Relaxed structures from a DFT study of Mg on Co's site in Co (P63/mmc)

They can include metastable forms and reference structures, such as a clean host or a free molecule. Learned potentials proposed many of the starting structures, and made any amorphous part.

A periodic cell (Co95Mg, net moment 160 μB), relaxed in RPBE:
96
Lattice="10.0649 0 0 -5.0325 8.7165 0 0 0 12.2159" pbc="T T T"
Co 2.577 1.44 1.013
Co 7.495 1.44 1.013
Mg 0.004 1.454 1.013
Co 5.036 1.454 1.013
Co 3.787 3.638 1.013
Co 6.286 3.638 1.013
Co -1.271 3.69 1.013
Co 1.279 3.69 1.013
Co -2.513 5.812 1.013
Co 0.004 5.829 1.013
Co 2.52 5.812 1.013
Co 5.036 5.803 1.013
Co -3.73 7.949 1.013
Co 3.738 7.949 1.013
Co -1.24 7.983 1.013
Co 1.247 7.983 1.013
Co 2.511 2.901 3.034
Co 7.562 2.901 3.034
Co 5.036 7.276 3.034
Co 1.287 0.713 3.119
Co 3.786 0.723 3.054
Co 6.286 0.723 3.055
Co 8.786 0.713 3.119
Co 0.004 2.935 3.119
Co 5.036 2.906 3.05
Co -1.255 5.095 3.055
Co 1.262 5.095 3.054
Co 3.778 5.086 3.05
Co 6.295 5.086 3.051
Co -2.505 7.26 3.054
Co 0.004 7.265 3.06
Co 2.512 7.26 3.054
Co 0.004 1.454 5.11
Co 2.526 1.457 5.089
Co 5.036 1.455 5.089
Co 7.546 1.457 5.089
Co -1.261 3.637 5.089
Co 1.268 3.637 5.089
Co 3.778 3.633 5.082
Co 6.294 3.633 5.082
Co -2.514 5.811 5.088
Co 0.003 5.812 5.092
Co 2.521 5.811 5.089
Co 5.036 5.812 5.082
Co -3.77 7.984 5.089
Co -1.255 7.991 5.092
Co 1.262 7.991 5.092
Co 3.777 7.984 5.089
Co 1.268 0.724 7.12
Co 3.781 0.725 7.12
Co 6.291 0.725 7.121
Co 8.804 0.724 7.121
Co 0.004 2.914 7.121
Co 2.521 2.908 7.12
Co 5.036 2.908 7.12
Co 7.551 2.908 7.121
Co -1.254 5.09 7.121
Co 1.261 5.09 7.12
Co 3.779 5.085 7.12
Co 6.293 5.085 7.121
Co -2.509 7.263 7.121
Co 0.003 7.265 7.12
Co 2.516 7.263 7.12
Co 5.036 7.263 7.121
Co 0.004 1.454 9.132
Co 0.003 5.813 9.149
Co -1.255 7.991 9.149
Co 1.261 7.991 9.149
Co 2.526 1.457 9.152
Co 5.036 1.456 9.153
Co 7.546 1.457 9.153
Co -1.261 3.637 9.152
Co 1.268 3.637 9.152
Co 3.778 3.633 9.16
Co 6.294 3.633 9.16
Co -2.514 5.812 9.153
Co 2.521 5.812 9.153
Co 5.036 5.812 9.16
Co -3.77 7.984 9.152
Co 3.777 7.984 9.152
Co 1.286 0.714 11.123
Co 8.786 0.714 11.123
Co 0.004 2.935 11.123
Co 3.786 0.724 11.186
Co 6.286 0.723 11.187
Co 2.511 2.902 11.207
Co 5.036 2.906 11.191
Co 7.562 2.902 11.207
Co -1.255 5.095 11.187
Co 1.262 5.095 11.187
Co 3.778 5.086 11.191
Co 6.295 5.086 11.191
Co -2.505 7.26 11.187
Co 0.004 7.265 11.181
Co 2.512 7.26 11.187
Co 5.036 7.276 11.207

A periodic cell (Co95Mg, net moment 155 μB), relaxed in RPBE:
96
Lattice="10.0649 0 0 -5.0325 8.7165 0 0 0 12.2159" pbc="T T T"
Co 2.574 1.44 1.018
Co 7.491 1.44 1.018
Mg 0 1.453 1.018
Co 5.032 1.452 1.018
Co 3.782 3.636 1.018
Co 6.283 3.636 1.018
Co -1.276 3.688 1.018
Co 1.276 3.688 1.018
Co -2.516 5.811 1.018
Co 0 5.827 1.018
Co 2.516 5.811 1.018
Co 5.032 5.802 1.018
Co -3.735 7.946 1.018
Co 3.735 7.946 1.018
Co -1.245 7.982 1.018
Co 1.245 7.982 1.018
Co 2.506 2.9 3.04
Co 7.559 2.9 3.04
Co 5.032 7.275 3.04
Co 1.284 0.711 3.126
Co 3.782 0.723 3.059
Co 6.283 0.723 3.059
Co 8.781 0.711 3.126
Co 0 2.936 3.126
Co 5.032 2.905 3.056
Co -1.259 5.093 3.059
Co 1.259 5.093 3.059
Co 3.774 5.085 3.056
Co 6.291 5.085 3.056
Co -2.509 7.258 3.059
Co 0 7.264 3.064
Co 2.51 7.258 3.059
Co 0 1.453 5.109
Co 2.523 1.456 5.097
Co 5.032 1.454 5.094
Co 7.542 1.456 5.097
Co -1.264 3.636 5.097
Co 1.264 3.636 5.097
Co 3.774 3.632 5.087
Co 6.291 3.632 5.087
Co -2.518 5.81 5.094
Co 0 5.811 5.097
Co 2.518 5.81 5.094
Co 5.032 5.811 5.087
Co -3.773 7.983 5.097
Co -1.258 7.99 5.097
Co 1.258 7.99 5.097
Co 3.773 7.983 5.097
Co 1.263 0.723 7.126
Co 3.778 0.723 7.126
Co 6.287 0.723 7.126
Co 8.802 0.723 7.126
Co 0 2.912 7.126
Co 2.517 2.906 7.126
Co 5.032 2.907 7.126
Co 7.548 2.906 7.126
Co -1.257 5.089 7.126
Co 1.257 5.089 7.126
Co 3.775 5.084 7.126
Co 6.29 5.084 7.126
Co -2.512 7.262 7.126
Co 0 7.264 7.126
Co 2.512 7.262 7.126
Co 5.032 7.262 7.126
Co 0 1.453 9.142
Co 2.523 1.456 9.155
Co 5.032 1.454 9.158
Co 7.542 1.456 9.155
Co -1.264 3.636 9.155
Co 1.264 3.636 9.155
Co 3.774 3.632 9.165
Co 6.291 3.632 9.165
Co -2.518 5.81 9.158
Co 0 5.811 9.155
Co 2.518 5.81 9.158
Co 5.032 5.811 9.165
Co -3.773 7.983 9.155
Co -1.258 7.99 9.155
Co 1.258 7.99 9.155
Co 3.773 7.983 9.155
Co 1.284 0.711 11.126
Co 8.781 0.711 11.126
Co 0 2.936 11.126
Co 3.782 0.723 11.193
Co 6.283 0.723 11.193
Co 2.506 2.9 11.212
Co 5.032 2.905 11.196
Co 7.559 2.9 11.212
Co -1.259 5.093 11.193
Co 1.259 5.093 11.193
Co 3.774 5.085 11.196
Co 6.291 5.085 11.196
Co -2.509 7.258 11.193
Co 0 7.264 11.188
Co 2.51 7.258 11.193
Co 5.032 7.275 11.212

A periodic cell (Co95Mg, net moment 148.4 μB), relaxed in PBEsol:
96
Lattice="9.825 0 0 -4.9125 8.5087 0 0 0 11.9028" pbc="T T T"
Mg 0 1.418 0.992
Co 2.509 1.408 0.992
Co 4.912 1.417 0.992
Co 7.316 1.408 0.992
Co 3.69 3.549 0.992
Co 6.135 3.549 0.992
Co -1.246 3.596 0.992
Co 1.246 3.596 0.992
Co -2.455 5.673 0.992
Co 0 5.685 0.992
Co 2.455 5.673 0.992
Co 4.912 5.666 0.992
Co -3.649 7.759 0.992
Co -1.217 7.793 0.992
Co 1.217 7.793 0.992
Co 3.649 7.759 0.992
Co 1.253 0.695 3.042
Co 3.691 0.707 2.981
Co 6.134 0.707 2.981
Co 8.572 0.695 3.042
Co 2.447 2.831 2.964
Co 4.912 2.836 2.978
Co 7.378 2.831 2.964
Co 0 2.865 3.042
Co -1.23 4.971 2.981
Co 1.23 4.971 2.981
Co 3.684 4.964 2.978
Co 6.141 4.964 2.978
Co -2.451 7.086 2.981
Co 0 7.091 2.983
Co 2.451 7.086 2.981
Co 4.912 7.101 2.964
Co 0 1.418 4.972
Co 2.463 1.42 4.968
Co 4.912 1.42 4.963
Co 7.362 1.42 4.968
Co 3.684 3.545 4.956
Co 6.141 3.545 4.956
Co -1.233 3.55 4.968
Co 1.233 3.55 4.968
Co -2.458 5.672 4.963
Co 0 5.673 4.965
Co 2.458 5.672 4.963
Co 4.912 5.673 4.956
Co -3.683 7.793 4.968
Co -1.228 7.799 4.965
Co 1.228 7.799 4.965
Co 3.683 7.793 4.968
Co 1.232 0.707 6.943
Co 3.687 0.706 6.943
Co 6.138 0.706 6.943
Co 8.593 0.707 6.943
Co 0 2.84 6.943
Co 2.458 2.837 6.943
Co 4.912 2.838 6.943
Co 7.367 2.837 6.943
Co -1.227 4.967 6.943
Co 1.227 4.967 6.943
Co 3.686 4.963 6.943
Co 6.139 4.963 6.943
Co -2.452 7.09 6.943
Co 0 7.091 6.943
Co 2.452 7.09 6.943
Co 4.912 7.089 6.943
Co 0 1.418 8.915
Co 2.463 1.42 8.919
Co 4.912 1.42 8.924
Co 7.362 1.42 8.919
Co 3.684 3.545 8.93
Co 6.141 3.545 8.93
Co -1.233 3.55 8.919
Co 1.233 3.55 8.919
Co -2.458 5.672 8.924
Co 0 5.673 8.922
Co 2.458 5.672 8.924
Co 4.912 5.673 8.93
Co -3.683 7.793 8.919
Co -1.228 7.799 8.922
Co 1.228 7.799 8.922
Co 3.683 7.793 8.919
Co 1.253 0.695 10.844
Co 8.572 0.695 10.844
Co 0 2.865 10.844
Co 3.691 0.707 10.906
Co 6.134 0.707 10.906
Co 2.447 2.831 10.923
Co 4.912 2.836 10.909
Co 7.378 2.831 10.923
Co -1.23 4.971 10.906
Co 1.23 4.971 10.906
Co 3.684 4.964 10.909
Co 6.141 4.964 10.909
Co -2.451 7.086 10.906
Co 0 7.091 10.904
Co 2.451 7.086 10.906
Co 4.912 7.101 10.923
